Relaxed structures from a DFT study of one H2O molecule in phosphosilicate glass with one P to eight Si (modelled as Si32P4O74)

They can include metastable forms, forms that only their symmetry keeps from distorting, and reference structures, such as a clean host or a free molecule. Many lattices were held, and may come from another functional. Learned potentials proposed many of the starting structures, and made any amorphous part.

A cell of the film with one added H2O (2 H, 75 O, 4 P and 32 Si atoms), relaxed in r2SCAN+rVV10:
113
Lattice="12.1253 0.0608 -0.2685 0.059 11.2453 0.1404 -0.2671 0.1407 11.6367" pbc="T T T"
O 2.473 4.084 0.028
O 11.326 3.625 0.069
Si 11.171 7.28 0.232
O 3.041 10.427 0.218
Si 6.439 7.982 0.299
O 5.042 8.794 0.28
Si 9.093 9.622 0.298
O 7.139 2.066 0.55
O 5.41 0.109 0.641
O 7.639 9.003 0.66
Si 3.504 3.14 0.815
Si 4.437 10.128 0.946
O 0.865 0.17 1.263
O 6.263 6.774 1.351
O 12.091 8.627 1.443
O 2.721 1.993 1.627
O 9.639 10.376 1.61
O 10.837 6.447 1.675
O 4.288 4.064 1.884
Si 7.588 2.337 2.092
H 0.706 8.047 2.129
H 11.512 8.983 2.15
Si 1.541 1.166 2.346
O 8.459 3.697 2.322
O 4.262 9.892 2.525
O 1.534 6.648 2.64
O 8.512 1.173 2.7
Si 5.976 6.731 2.94
O 0.379 2.097 2.951
O 6.213 2.567 2.951
P 10.452 6.835 3.124
Si 9.167 10.925 3.052
Si 5.224 3.831 3.168
O 6.052 5.199 3.424
O 4.563 7.426 3.395
O 10.11 8.232 3.357
O 2.239 0.368 3.553
O 9.368 5.837 3.566
O 7.163 7.569 3.629
Si 9.173 4.209 3.674
O 7.939 10.117 3.692
O 10.656 3.618 3.829
O 1.062 4.427 3.828
P 1.078 5.969 3.849
Si 4.354 8.985 3.853
O 11.729 6.423 4.018
O 10.464 10.91 4.011
Si 0.069 3.131 4.122
O 4.303 3.586 4.473
Si 7.212 8.941 4.481
O 3.019 9.291 4.716
O 5.662 9.389 4.736
O 8.296 3.899 4.992
Si 2.253 10.7 5.013
O 1.964 6.387 5.073
O 0.716 10.411 5.385
Si 11.259 10.668 5.393
O 0.434 2.519 5.563
O 7.987 8.609 5.841
Si 4.506 3.871 6.047
O 2.962 0.233 6.059
O 10.907 0.75 6.13
O 10.807 9.382 6.258
O 6.038 4.238 6.376
Si 7.648 4.435 6.387
O 3.61 5.185 6.478
P 2.162 5.769 6.538
O 8.06 5.991 6.527
Si 11.746 2.047 6.595
O 3.948 2.596 6.826
O 1.091 4.865 6.923
Si 8.058 7.526 7.029
Si 3.792 1.027 7.178
O 10.717 3.134 7.191
O 5.255 0.399 7.391
O 2.31 7.073 7.367
O 8.199 3.566 7.639
Si 10.511 9.038 7.812
O 6.741 7.743 7.905
O 9.383 7.88 7.875
O 0.622 1.506 8.016
Si 9.587 3.13 8.351
O 7.701 11.32 8.386
O 3.053 0.931 8.615
O 11.799 8.468 8.587
O 10.116 10.399 8.578
O 4.378 7.602 8.813
Si 2.846 7.232 8.926
Si 6.164 11.289 8.856
O 9.512 1.686 9.079
Si 1.762 1.763 9.114
Si 5.83 8.19 9.125
O 2.092 3.33 9.211
O 5.775 9.794 9.338
Si 9.061 11.394 9.253
O 9.941 4.264 9.455
O 2.598 5.828 9.65
O 2.086 8.414 9.688
O 5.898 1.125 9.914
O 0.148 4.914 10.096
Si 1.736 4.573 10.166
Si 0.561 8.611 10.185
O 6.415 7.507 10.468
O 1.322 1.253 10.57
P 10.915 4.711 10.603
O 0.396 10.095 10.798
O 8.739 10.865 10.752
O 10.353 6.115 10.939
O 0.195 7.519 11.316
Si 5.568 1.558 11.438
O 4.324 2.606 11.444
O 9.795 8.546 11.5
Si 1.293 11.159 11.608

A cell of the film with one added H2O (2 H, 75 O, 4 P and 32 Si atoms), relaxed in r2SCAN+rVV10:
113
Lattice="12.1253 0.0608 -0.2685 0.059 11.2453 0.1404 -0.2671 0.1407 11.6367" pbc="T T T"
O 2.447 4.032 0.017
Si 11.041 7.171 0.04
O 11.184 3.586 0.068
Si 6.448 8.002 0.323
O 5.044 8.797 0.341
Si 9.094 9.647 0.32
O 3.069 10.476 0.268
O 7.149 2.092 0.549
O 5.465 0.106 0.622
O 7.657 9.008 0.699
Si 3.511 3.127 0.811
Si 4.463 10.157 0.987
O 0.825 0.278 1.246
O 6.307 6.775 1.356
O 11.068 6.659 1.593
O 9.662 10.415 1.602
O 2.75 2.008 1.68
O 4.32 4.077 1.837
Si 7.608 2.351 2.094
O 1.206 9.008 2.169
O 8.507 3.7 2.301
H 1.374 8.048 2.267
Si 1.539 1.19 2.366
O 1.729 6.365 2.562
H 0.339 9.194 2.558
O 4.343 9.972 2.575
O 8.51 1.175 2.713
Si 5.998 6.748 2.943
O 0.379 2.12 2.976
O 6.237 2.6 2.955
Si 5.223 3.85 3.145
P 10.599 6.92 3.051
Si 9.188 10.932 3.054
O 6.041 5.217 3.423
O 9.511 5.869 3.358
O 4.596 7.471 3.373
O 10.217 8.286 3.357
O 2.217 0.365 3.562
Si 9.235 4.271 3.621
O 7.198 7.549 3.657
O 7.967 10.097 3.676
P 1.197 5.888 3.826
O 10.683 3.631 3.885
O 11.856 6.451 3.915
Si 4.395 9.019 3.871
O 1.119 4.362 3.988
O 10.47 10.918 4.029
Si 0.084 3.099 4.193
O 4.272 3.609 4.433
Si 7.249 8.934 4.492
O 3.071 9.3 4.751
O 5.706 9.38 4.77
O 8.322 4.063 4.932
Si 2.248 10.679 5.008
O 2.027 6.408 5.058
O 0.719 10.358 5.393
Si 11.263 10.607 5.397
O 0.438 2.424 5.606
O 8.036 8.621 5.85
Si 4.489 3.88 6.009
O 2.93 0.237 6.061
O 10.896 0.664 6.169
O 6.028 4.243 6.306
Si 7.628 4.481 6.338
O 10.817 9.319 6.271
O 3.61 5.184 6.496
P 2.17 5.793 6.53
Si 11.733 1.957 6.623
O 7.994 6.028 6.598
O 3.942 2.601 6.786
O 1.076 4.91 6.897
Si 8.031 7.57 7.066
Si 3.781 1.038 7.154
O 10.698 3.066 7.163
O 5.248 0.419 7.375
O 2.321 7.088 7.378
O 8.172 3.544 7.546
Si 10.507 9.017 7.828
O 6.705 7.866 7.907
O 9.36 7.878 7.929
O 0.582 1.432 8.071
Si 9.53 3.068 8.274
O 7.653 11.183 8.387
O 3.06 0.953 8.602
O 11.785 8.459 8.635
O 10.113 10.384 8.583
O 4.365 7.534 8.881
Si 6.115 11.279 8.856
O 9.41 1.646 9.022
Si 2.818 7.215 8.952
Si 1.754 1.742 9.122
Si 5.782 8.225 9.15
O 2.026 3.325 9.176
Si 9.014 11.342 9.236
O 9.899 4.185 9.392
O 5.622 9.823 9.367
O 2.51 5.817 9.661
O 2.071 8.396 9.736
O 5.928 1.148 9.897
O 0.087 4.869 10.137
Si 1.689 4.538 10.169
Si 0.552 8.639 10.224
O 6.435 7.568 10.476
O 1.365 1.255 10.592
P 10.832 4.617 10.557
O 10.214 6.036 10.842
O 0.412 10.12 10.831
O 8.721 10.858 10.753
Si 5.59 1.567 11.428
O 4.32 2.585 11.434
O 0.116 7.577 11.377
O 9.804 8.57 11.501
Si 1.312 11.174 11.656

A cell of the film with one added H2O (2 H, 75 O, 4 P and 32 Si atoms), relaxed in r2SCAN+rVV10:
113
Lattice="12.1253 0.0608 -0.2685 0.059 11.2453 0.1404 -0.2671 0.1407 11.6367" pbc="T T T"
O 11.252 3.714 0.008
H 9.422 1.382 0.092
O 2.43 4.013 0.07
Si 11.029 7.297 0.086
O 3.008 10.442 0.127
O 5.006 8.827 0.235
Si 6.4 8.023 0.336
Si 9.053 9.733 0.324
O 7.119 1.932 0.426
H 10.157 2.743 0.547
O 7.59 9.099 0.556
O 5.302 0.098 0.816
O 9.504 2.027 0.81
Si 3.492 3.085 0.855
Si 4.338 10.102 0.961
O 0.833 0.16 1.214
O 6.294 6.928 1.497
O 10.998 6.775 1.624
O 2.721 1.924 1.667
O 9.554 10.405 1.677
Si 7.851 2.311 1.873
O 4.284 4.028 1.89
O 8.565 3.77 2.227
Si 1.494 1.124 2.342
O 1.691 6.492 2.546
O 4.019 9.757 2.49
O 6.396 2.636 2.7
O 8.412 1.145 2.868
O 0.346 2.117 2.873
Si 5.352 3.773 3.079
Si 5.974 6.751 3.068
P 10.577 6.96 3.118
Si 9.15 10.939 3.154
O 6.063 5.195 3.414
O 9.487 5.899 3.387
O 4.545 7.401 3.524
O 10.201 8.303 3.504
O 2.088 0.295 3.575
Si 9.243 4.283 3.578
O 10.71 3.669 3.812
P 1.195 5.92 3.776
O 8.012 10.047 3.847
O 1.138 4.371 3.872
O 11.843 6.423 3.92
O 7.133 7.539 3.862
Si 4.262 8.97 3.874
Si 0.097 3.115 4.095
O 10.49 10.963 4.056
O 4.494 3.415 4.42
Si 7.128 8.976 4.607
O 5.589 9.51 4.646
O 2.973 9.28 4.802
O 8.354 3.969 4.887
O 2.026 6.363 5.046
Si 2.189 10.68 5.071
O 0.438 2.405 5.498
O 0.685 10.367 5.544
Si 11.218 10.648 5.451
O 2.93 0.285 6.048
Si 4.625 3.803 5.974
O 7.691 8.699 6.089
O 10.875 0.721 6.217
O 6.114 4.314 6.318
Si 7.718 4.485 6.281
O 10.684 9.375 6.3
O 3.647 5.07 6.38
O 8.199 6.026 6.404
P 2.217 5.685 6.479
Si 11.76 2.02 6.562
O 4.168 2.528 6.826
O 1.133 4.793 6.857
O 10.764 3.166 7.108
Si 7.977 7.467 7.089
Si 3.822 0.991 7.178
O 5.181 0.17 7.438
O 2.383 6.953 7.37
O 8.249 3.603 7.545
Si 10.395 9.049 7.854
O 0.625 1.537 8.011
O 6.696 7.278 8.03
O 9.26 7.908 7.963
Si 9.627 3.163 8.244
O 7.606 0.275 8.314
O 3.054 0.996 8.604
O 11.665 8.452 8.647
O 10.021 10.414 8.622
Si 2.829 7.217 8.935
O 4.332 7.696 8.88
Si 6.152 11.168 8.883
Si 8.987 0.249 9.131
Si 1.767 1.823 9.095
O 9.578 1.762 9.063
O 2.061 3.399 9.191
Si 5.866 8.009 9.178
O 10.004 4.318 9.337
O 6.106 9.602 9.263
O 1.979 8.378 9.638
O 2.643 5.853 9.756
O 5.691 0.869 9.989
Si 1.77 4.592 10.219
O 0.18 5.026 10.155
Si 0.496 8.682 10.175
P 10.907 4.775 10.504
O 1.318 1.345 10.564
O 6.346 7.375 10.584
O 0.376 10.204 10.688
O 10.266 6.157 10.835
O 8.799 11.055 10.827
O 4.27 2.546 11.444
Si 5.479 1.455 11.486
O 0.107 7.743 11.451
O 9.767 8.669 11.482
Si 1.282 11.221 11.552

A cell of the film with one added H2O (2 H, 75 O, 4 P and 32 Si atoms), relaxed in r2SCAN+rVV10:
113
Lattice="12.1253 0.0608 -0.2685 0.059 11.2453 0.1404 -0.2671 0.1407 11.6367" pbc="T T T"
O 2.454 4.03 0.028
O 11.264 3.575 0.07
Si 11.045 7.197 0.09
O 3.093 10.435 0.153
Si 6.471 7.98 0.298
O 5.064 8.77 0.334
Si 9.095 9.647 0.321
O 5.47 0.094 0.597
O 7.144 2.109 0.57
O 7.668 8.988 0.701
Si 3.505 3.112 0.826
Si 4.469 10.14 0.929
O 0.936 0.112 1.304
O 6.319 6.732 1.307
O 11.046 6.753 1.648
O 9.674 10.399 1.607
O 2.738 1.974 1.668
O 4.313 4.052 1.855
Si 7.62 2.368 2.112
O 8.498 3.725 2.329
Si 1.559 1.142 2.393
O 1.735 6.404 2.529
O 4.239 9.963 2.509
O 8.541 1.19 2.696
Si 5.993 6.737 2.896
O 0.373 2.073 2.955
O 6.247 2.593 2.978
Si 9.191 10.937 3.049
P 10.602 6.959 3.127
Si 5.227 3.84 3.159
O 4.588 7.468 3.3
O 6.03 5.22 3.42
O 9.537 5.873 3.381
O 10.178 8.296 3.484
O 2.237 0.385 3.635
O 7.186 7.564 3.592
O 7.937 10.126 3.633
Si 9.24 4.289 3.653
P 1.206 5.898 3.774
Si 4.362 9.007 3.804
O 10.67 3.593 3.881
O 1.087 4.361 3.924
O 11.89 6.482 3.929
O 10.447 10.924 4.052
Si 0.076 3.083 4.159
O 4.271 3.592 4.438
Si 7.226 8.947 4.429
O 3.037 9.268 4.696
O 5.676 9.394 4.684
O 8.311 4.104 4.955
O 2.074 6.354 5.026
Si 2.24 10.645 5.044
O 0.705 10.315 5.39
Si 11.25 10.582 5.403
O 0.442 2.421 5.582
O 7.999 8.637 5.795
Si 4.492 3.825 6.018
O 2.921 0.133 6.14
O 10.922 0.645 6.178
O 6.035 4.119 6.337
O 10.79 9.314 6.299
Si 7.617 4.498 6.364
O 3.642 5.154 6.509
P 2.21 5.769 6.495
O 10.599 5.811 6.524
Si 11.771 1.931 6.614
H 11.5 5.441 6.593
O 7.774 6.075 6.643
O 3.864 2.56 6.761
O 1.117 4.877 6.873
Si 7.928 7.626 7.038
Si 3.768 1.006 7.184
O 10.762 3.022 7.222
O 5.259 0.444 7.383
H 10.405 6.157 7.406
O 2.332 7.061 7.352
O 8.228 3.6 7.567
Si 10.439 9.022 7.845
O 9.251 7.917 7.934
O 6.617 8.043 7.853
O 0.658 1.398 8.031
Si 9.567 3.088 8.295
O 7.649 11.194 8.404
O 10.1 10.404 8.6
O 3.095 0.953 8.661
O 11.672 8.402 8.688
Si 2.801 7.217 8.934
O 4.332 7.601 8.901
Si 6.115 11.32 8.876
Si 1.77 1.743 9.133
O 9.396 1.672 9.054
O 2.017 3.329 9.186
Si 5.745 8.304 9.151
Si 9.006 11.367 9.258
O 9.945 4.208 9.414
O 5.581 9.893 9.43
O 2.545 5.814 9.656
O 1.998 8.381 9.679
O 5.951 1.207 9.899
O 0.118 4.924 10.144
Si 1.712 4.549 10.181
Si 0.503 8.631 10.223
O 6.451 7.599 10.428
O 1.332 1.277 10.607
P 10.878 4.631 10.583
O 0.404 10.128 10.81
O 8.709 10.879 10.772
O 10.251 6.037 10.903
Si 5.598 1.581 11.437
O 4.312 2.576 11.444
O 0.126 7.626 11.446
O 9.802 8.581 11.47
Si 1.336 11.166 11.622

A cell of the film with one added H2O (2 H, 75 O, 4 P and 32 Si atoms), relaxed in r2SCAN+rVV10:
113
Lattice="12.1253 0.0608 -0.2685 0.059 11.2453 0.1404 -0.2671 0.1407 11.6367" pbc="T T T"
O 2.343 3.958 0.057
Si 10.911 7.173 0.057
Si 9.065 9.627 0.234
O 2.989 10.382 0.184
Si 6.428 8.002 0.321
O 5.006 8.767 0.278
O 7.072 2.028 0.506
O 7.592 9.079 0.624
O 5.334 0.083 0.662
Si 3.461 3.046 0.792
Si 4.37 10.089 0.945
H 11.682 3.896 1.026
O 0.835 0.125 1.303
O 6.316 6.836 1.418
H 0.795 4.78 1.541
O 2.728 1.889 1.635
O 12.013 4.656 1.562
O 9.702 10.198 1.593
O 10.931 7.166 1.673
O 4.282 3.974 1.82
Si 7.593 2.248 2.038
O 8.539 3.562 2.23
Si 1.528 1.112 2.387
O 4.144 9.842 2.512
O 8.487 1.028 2.57
O 1.75 6.382 2.64
O 6.246 2.532 2.93
O 0.413 2.115 2.961
Si 5.963 6.711 2.99
Si 9.18 10.803 3.002
Si 5.213 3.77 3.118
O 9.508 5.771 3.132
P 10.498 6.959 3.14
O 6.006 5.153 3.361
O 4.549 7.408 3.422
Si 9.242 4.209 3.531
O 2.193 0.315 3.599
O 7.938 10.015 3.642
O 7.136 7.463 3.796
O 9.987 8.148 3.793
O 10.669 3.57 3.9
P 1.155 5.907 3.873
O 11.789 6.42 3.893
Si 4.309 8.968 3.856
O 10.448 10.86 3.992
Si 0.098 3.118 4.172
O 1.152 4.382 4.156
O 4.275 3.524 4.413
Si 7.183 8.916 4.511
O 5.638 9.42 4.674
O 8.278 4.071 4.819
O 3.01 9.268 4.773
O 1.903 6.48 5.147
Si 2.206 10.655 5.064
O 0.674 10.343 5.44
Si 11.205 10.592 5.388
O 0.44 2.385 5.573
O 7.857 8.703 5.947
Si 4.474 3.872 5.978
O 2.893 0.234 6.094
O 10.822 0.68 6.111
O 6 4.331 6.234
Si 7.611 4.516 6.227
O 10.732 9.34 6.294
O 3.544 5.149 6.43
O 8.07 6.043 6.488
Si 11.697 1.946 6.571
P 2.121 5.789 6.566
O 4 2.587 6.805
O 1.043 4.915 7
O 10.69 3.085 7.107
Si 7.963 7.549 7.063
Si 3.759 1.034 7.18
O 5.189 0.335 7.399
O 8.13 3.541 7.417
O 2.343 7.058 7.44
Si 10.417 9.058 7.848
O 6.607 7.595 7.917
O 0.515 1.389 8.041
O 9.241 7.95 7.968
Si 9.487 3.131 8.174
O 7.648 11.247 8.389
O 3.006 0.986 8.615
O 11.688 8.447 8.632
O 10.098 10.452 8.598
Si 6.108 11.208 8.846
O 9.378 1.745 8.997
Si 2.763 7.18 9.028
O 4.307 7.502 9.033
Si 8.948 0.185 9.101
Si 1.66 1.717 9.113
O 1.883 3.305 9.204
O 9.815 4.385 9.186
Si 5.777 8.1 9.177
O 5.726 9.711 9.318
O 2.438 5.784 9.741
O 1.969 8.355 9.771
O 5.84 1.033 9.909
Si 1.591 4.513 10.208
O -0.003 4.899 10.219
Si 0.442 8.595 10.229
P 10.689 4.571 10.455
O 6.444 7.482 10.515
O 1.259 1.209 10.583
O 8.738 10.956 10.772
O 0.301 10.064 10.874
O 10.113 5.899 11.061
O 10.671 3.39 11.325
O 9.654 8.516 11.264
Si 5.504 1.5 11.417
O 4.246 2.54 11.372
O -0.009 7.531 11.375
Si 1.241 11.128 11.636

A cell of the film with one added H2O (2 H, 75 O, 4 P and 32 Si atoms), relaxed in r2SCAN+rVV10:
113
Lattice="12.1253 0.0608 -0.2685 0.059 11.2453 0.1404 -0.2671 0.1407 11.6367" pbc="T T T"
O 10.065 8.532 -0.099
O 11.288 3.751 0.049
H 9.424 1.468 0.101
O 2.429 4.057 0.079
Si 11.042 7.283 0.115
O 3.028 10.422 0.216
Si 6.453 8.031 0.344
O 5.034 8.799 0.324
Si 9.08 9.742 0.363
O 7.123 2.048 0.46
O 5.382 0.117 0.633
H 10.181 2.805 0.583
O 7.63 9.099 0.654
O 9.508 2.102 0.829
Si 3.505 3.138 0.856
Si 4.419 10.142 0.969
O 0.854 0.203 1.258
O 6.354 6.848 1.424
O 10.985 6.715 1.639
O 2.74 1.976 1.673
O 9.606 10.491 1.666
Si 7.859 2.378 1.913
O 4.309 4.07 1.889
O 8.572 3.83 2.288
Si 1.524 1.18 2.369
O 4.226 9.939 2.548
O 1.702 6.514 2.558
O 6.405 2.673 2.758
O 8.447 1.209 2.889
O 0.376 2.161 2.924
Si 6.005 6.769 3.002
Si 5.35 3.813 3.102
P 10.585 6.985 3.127
Si 9.164 10.99 3.144
O 6.054 5.235 3.444
O 4.589 7.48 3.409
O 10.211 8.349 3.437
O 9.506 5.94 3.476
O 2.151 0.358 3.59
Si 9.254 4.324 3.645
O 7.975 10.093 3.737
P 1.204 5.968 3.8
O 7.177 7.564 3.768
O 10.716 3.693 3.868
O 1.138 4.422 3.922
O 11.86 6.493 3.943
Si 4.352 9.028 3.873
Si 0.111 3.155 4.148
O 10.466 10.964 4.096
O 4.464 3.47 4.428
Si 7.206 8.976 4.552
O 5.657 9.45 4.749
O 3.026 9.313 4.755
O 8.36 4.03 4.954
O 2.034 6.431 5.062
Si 2.227 10.698 5.054
O 0.713 10.371 5.483
Si 11.254 10.645 5.458
O 0.458 2.447 5.552
Si 4.583 3.852 5.985
O 7.934 8.695 5.954
O 2.94 0.272 6.072
O 10.925 0.713 6.232
Si 7.688 4.498 6.347
O 10.781 9.365 6.333
O 6.089 4.278 6.359
O 3.666 5.163 6.391
P 2.227 5.761 6.498
O 8.104 6.045 6.544
Si 11.781 2.021 6.603
O 4.024 2.605 6.817
O 1.155 4.856 6.882
Si 8.018 7.558 7.086
Si 3.814 1.045 7.169
O 10.76 3.141 7.16
O 5.248 0.348 7.38
O 2.379 7.03 7.39
O 8.236 3.596 7.587
O 6.677 7.665 7.945
Si 10.464 9.05 7.883
O 9.307 7.927 7.984
O 0.646 1.53 8.051
Si 9.61 3.143 8.283
O 7.699 11.368 8.422
O 3.088 0.987 8.62
O 10.105 10.423 8.647
O 11.711 8.44 8.701
O 4.348 7.665 8.923
Si 6.15 11.294 8.862
Si 2.833 7.238 8.963
Si 8.998 0.201 9.135
O 9.526 1.737 9.086
Si 1.799 1.807 9.126
O 2.079 3.385 9.217
Si 5.829 8.188 9.181
O 9.986 4.285 9.389
O 5.832 9.794 9.367
O 2.624 5.853 9.734
O 2.016 8.397 9.708
O 5.825 1.132 9.893
O 0.171 5.01 10.133
Si 1.766 4.595 10.216
Si 0.526 8.679 10.24
P 10.914 4.778 10.52
O 6.436 7.524 10.525
O 1.37 1.322 10.596
O 10.276 6.168 10.828
O 0.395 10.194 10.769
O 8.777 11.016 10.823
Si 5.528 1.568 11.429
O 4.275 2.608 11.434
O 0.13 7.723 11.501
Si 1.313 11.218 11.612

A cell of the film with one added H2O (2 H, 75 O, 4 P and 32 Si atoms), relaxed in r2SCAN+rVV10:
113
Lattice="12.0731 -0.0934 -0.0073 -0.094 11.4388 0.0469 -0.0072 0.0464 11.8446" pbc="T T T"
O 0.32 0.782 0.042
O 2.995 1.034 0.087
Si 4.116 5.964 0.197
O 5.528 1.67 0.311
O 9.862 11.113 0.32
O 1.376 3.116 0.369
Si 8.53 10.219 0.386
Si 7.103 1.416 0.45
O 7.619 4.839 0.472
O 7.27 11.233 0.531
Si 1.577 1.531 0.644
O 9.954 2.76 0.741
Si 1.474 4.647 0.784
P 6.977 6.107 0.779
O 4.029 9.887 0.75
O 3.027 5.058 0.96
O 5.454 6.027 1.145
O 11.866 9.354 1.106
H 0.187 8.685 1.585
O 8.613 9.288 1.721
H 11.171 9.683 1.688
O 7.629 2.16 1.804
O 7.634 6.834 2.016
O 6.064 8.856 2.034
Si 9.145 2.635 2.147
O 1.53 1.223 2.221
O 0.738 4.802 2.248
Si 4.667 9.62 2.185
O 0.826 7.351 2.454
Si 7.521 8.397 2.512
O 4.898 11.044 2.95
O 9.376 4.014 2.99
O 9.688 1.469 3.124
P 0.586 6.081 3.128
O 3.704 8.692 3.119
Si 1.093 0.313 3.452
O 1.779 10.358 3.57
O 11.508 11.264 3.581
O 11.219 5.845 3.716
O 7.716 8.546 4.11
Si 10.251 0.416 4.188
Si 10.285 4.578 4.196
O 1.602 5.814 4.295
Si 2.805 9.374 4.292
O 9.115 10.677 4.558
Si 5.032 11.163 4.561
O 1.512 1.246 4.703
O 11.322 3.47 4.779
O 4.825 1.276 4.938
O 6.512 10.746 5.008
Si 7.857 9.845 5.101
O 2.021 8.281 5.191
O 3.859 10.236 5.208
O 9.347 5.069 5.422
O 3.989 6.617 5.401
Si 2.36 6.718 5.423
O 10.586 1.114 5.614
Si 11.198 2.525 6.105
O 5.109 3.361 6.187
Si 1.686 1.387 6.274
P 4.669 1.878 6.377
O 3.137 2.013 6.619
O 6.084 5.695 6.683
Si 4.983 6.866 6.674
O 5.791 8.245 6.697
O 8.032 9.434 6.666
O 0.553 2.384 6.829
O 1.825 6.125 6.831
O 7.648 3.628 6.879
Si 9.078 4.377 6.871
O 1.468 11.304 6.923
O 10.214 3.258 7.146
Si 6.165 4.162 7.159
O 5.393 1.176 7.428
Si 6.856 8.968 7.695
O 9.125 5.471 8.047
O 4.039 6.866 7.997
O 3.466 10.51 8.096
Si 2.677 6.006 8.21
O 6.102 10.188 8.429
P 1.98 10.919 8.356
O 3.145 4.492 8.542
O 5.746 4.039 8.707
O 1.211 9.598 8.691
O 7.409 7.988 8.869
Si 4.709 10.468 9.179
O 1.913 0.563 9.283
O 11.399 5.596 9.372
O 1.835 6.581 9.435
Si 9.795 5.442 9.523
Si 4.375 4.146 9.561
O 4.831 0.295 10.104
O 4.356 9.177 10.108
O 9.514 4.029 10.227
Si 0.438 6.474 10.234
Si 0.574 9.444 10.244
O 11.472 10.451 10.223
O 10.436 1.529 10.323
O 4.022 2.789 10.292
O 9.22 6.739 10.311
Si 8.026 7.823 10.357
O 11.997 7.891 10.418
O 4.527 5.355 10.63
O 8.419 9.284 10.932
O 7.941 2.06 11.04
Si 9.459 2.639 11.024
Si 11.098 0.254 11.094
Si 4.318 1.439 11.108
O 1.905 9.525 11.163
O 6.943 7.214 11.446
Si 3.414 9.018 11.411
O 0.702 5.669 11.607
O 3.478 7.471 11.857

A cell of the film with one added H2O (2 H, 75 O, 4 P and 32 Si atoms), relaxed in r2SCAN+rVV10:
113
Lattice="12.0731 -0.0934 -0.0073 -0.094 11.4388 0.0469 -0.0072 0.0464 11.8446" pbc="T T T"
O 0.37 0.673 0.147
O 3.018 1.069 0.083
Si 4.092 5.942 0.188
O 5.561 1.669 0.28
O 1.319 3.104 0.332
Si 8.548 10.18 0.406
O 9.918 11.02 0.352
Si 7.13 1.41 0.458
O 7.604 4.828 0.47
O 7.316 11.232 0.544
Si 1.601 1.542 0.663
O 4.047 9.877 0.735
O 9.973 2.722 0.827
Si 1.438 4.638 0.759
P 6.955 6.087 0.797
O 2.998 5.027 0.935
O 5.426 5.991 1.139
O 8.591 9.229 1.717
O 7.615 2.164 1.818
O 7.592 6.796 2.051
O 6.046 8.826 2.069
Si 9.122 2.623 2.217
O 0.689 4.824 2.206
Si 4.659 9.61 2.185
O 1.607 1.306 2.253
O 0.722 7.393 2.363
Si 7.507 8.367 2.543
O 4.899 11.036 2.945
O 9.344 4.017 3.033
P 0.536 6.132 3.062
O 3.655 8.704 3.097
O 9.607 1.469 3.23
Si 1.112 0.385 3.461
O 11.526 11.358 3.53
O 1.779 10.418 3.561
O 11.192 5.856 3.705
O 7.73 8.535 4.129
Si 10.266 0.4 4.223
Si 10.28 4.595 4.213
O 1.58 5.87 4.218
Si 2.774 9.398 4.276
O 9.187 10.612 4.586
Si 5.046 11.131 4.558
O 1.536 1.298 4.724
O 11.317 3.48 4.788
O 4.844 1.248 4.947
O 6.514 10.688 5.001
Si 7.892 9.835 5.136
O 1.974 8.316 5.174
O 3.852 10.227 5.197
Si 2.321 6.747 5.371
O 3.952 6.667 5.356
O 9.37 5.088 5.461
O 10.703 1.075 5.637
Si 11.219 2.527 6.107
O 5.097 3.378 6.13
Si 1.699 1.428 6.294
P 4.693 1.894 6.358
O 6.062 5.728 6.591
Si 4.946 6.887 6.63
O 8.111 0.729 6.731
O 3.172 1.995 6.656
O 5.732 8.272 6.721
O 8.039 9.321 6.674
O 0.582 2.445 6.849
O 1.8 6.116 6.774
O 7.616 3.656 6.857
Si 9.066 4.36 6.881
O 1.462 11.343 6.937
H 7.24 0.907 7.135
O 10.178 3.205 7.14
Si 6.138 4.209 7.1
H 8.77 1.075 7.345
O 5.455 1.239 7.424
Si 6.846 8.94 7.704
O 4.016 6.821 7.96
O 9.091 5.408 8.096
O 3.491 10.55 8.069
Si 2.636 5.994 8.162
P 2.004 10.938 8.347
O 6.113 10.184 8.44
O 3.074 4.48 8.542
O 5.694 4.101 8.641
O 1.256 9.594 8.665
O 7.365 7.957 8.894
Si 4.712 10.453 9.18
O 1.927 0.545 9.311
O 11.381 5.628 9.335
O 1.805 6.617 9.375
Si 4.34 4.158 9.527
Si 9.79 5.427 9.553
O 4.839 0.278 10.103
O 4.302 9.164 10.084
O 4.054 2.778 10.245
Si 0.429 6.483 10.202
Si 0.611 9.433 10.195
O 9.595 4.023 10.307
O 9.2 6.722 10.331
O 11.514 10.439 10.254
O 10.507 1.522 10.411
Si 8.004 7.806 10.375
O 11.997 7.905 10.42
O 4.494 5.352 10.61
O 8.416 9.271 10.931
Si 4.341 1.445 11.091
O 7.998 2.051 11.062
Si 9.514 2.632 11.101
Si 11.14 0.221 11.158
O 1.88 9.518 11.198
Si 3.4 9.004 11.418
O 6.928 7.211 11.478
O 0.701 5.654 11.552
O 3.464 7.456 11.855
